Relaxed crystal structures

AlNbO4 (I41md), relaxed in HSE06:
{"group": "I4_1md", "cell": {"a": 6.457, "c": 5.895}, "sites": [["Nb", "4a", 0, 0, 0], ["Al", "4a", 0, 0, 0.5107], ["O", "8b", 0, 0.1946, 0.275], ["O", "8b", 0, 0.1988, 0.7618]]}
